Computed properties of LaAu5Zn (I-4m2)

LaAu5Zn was derived from SrAu5Zn (I-4m2; itself a constructed crystal) by replacing Sr by La.

Method
Structure relaxed by PBEsol in our DFT code. Relaxed separately: the hybrid HSE06 (our DFT code) and the hybrid HSE12s+SOC (our DFT code).

Computing times, on virtual CPUs of a shared AMD EPYC server
Method | k-points | One run
PBEsol (our DFT code) | 8×8×8 | 67 s on 1 CPU
r2SCAN (our DFT code) | 8×8×8 | 87 s on 1 CPU
mBEEF (VASP) | 8×8×8 | not given
HSE06 (our DFT code) | 7×7×7 | 46 s on 8 CPUs
HSE12s+SOC (our DFT code) | 7×7×7 | 5.2 min on 16 CPUs
One run is the wall time to compute the 7-atom cell from scratch, at fixed geometry with those k-points, plus any analysis of its bands, orbitals and charges, which differs between methods.

PBEsol: This metal's shear constants change too much with the k-mesh or smearing to give. The resistivity is only the part that phonons cause in a perfect, ordered crystal, by the Boltzmann equation with harmonic phonons and no thermal expansion. In tests, half of 74 compounds measured 1.1 to 2 times r2SCAN's value, or 1.2 to 2.1 times PBEsol's, in part from their defects. A quarter measured more, carbides often several times as much, and a few about a third less than was computed. Spin-orbit coupling is left out, and can matter with Au: in tests with Ta, W, Re, Ir and Pt, leaving it out put the resistivity 4 to 36% low. The mean over directions is the inverse of the mean conductivity, and is near a polycrystal's value. HSE06 tends to make a metal's bands too wide and its moments too large, so a GGA is often nearer to measurement. HSE12s+SOC tends to make a metal's bands too wide and its moments too large, so a GGA is often nearer to measurement. HSE12s is a refit of the screened hybrid HSE06, with more exact exchange of half the range.

Structure
{"space_group": "I-4m2 (No. 119)", "abc_angstrom": [7.082, 7.082, 5.296], "angles": [90, 90, 90], "sites": [["Zn", "2c", 0, 0.5, 0.25], ["La", "2a", 0, 0, 0], ["Au", "2d", 0.5, 0, 0.25], ["Au", "8g", 0.3038, 0.3038, 0]]}

Properties
Method | Formation energy (eV/atom) | Volume per atom (Å³) | Resistivity from phonons at 300 K (mean over directions), in μΩ cm | Bulk modulus (GPa)
PBEsol | −0.503 | 18.97 | 27.7 | 128
HSE06 | −0.528 | 19.71 | n/a | n/a
HSE12s+SOC | n/a | 19.58 | n/a | n/a

It has no band gap in PBEsol. It has none in HSE06 or HSE12s+SOC either.

Stability
At 0 K, PBEsol finds no imaginary vibration in a supercell of 56 atoms.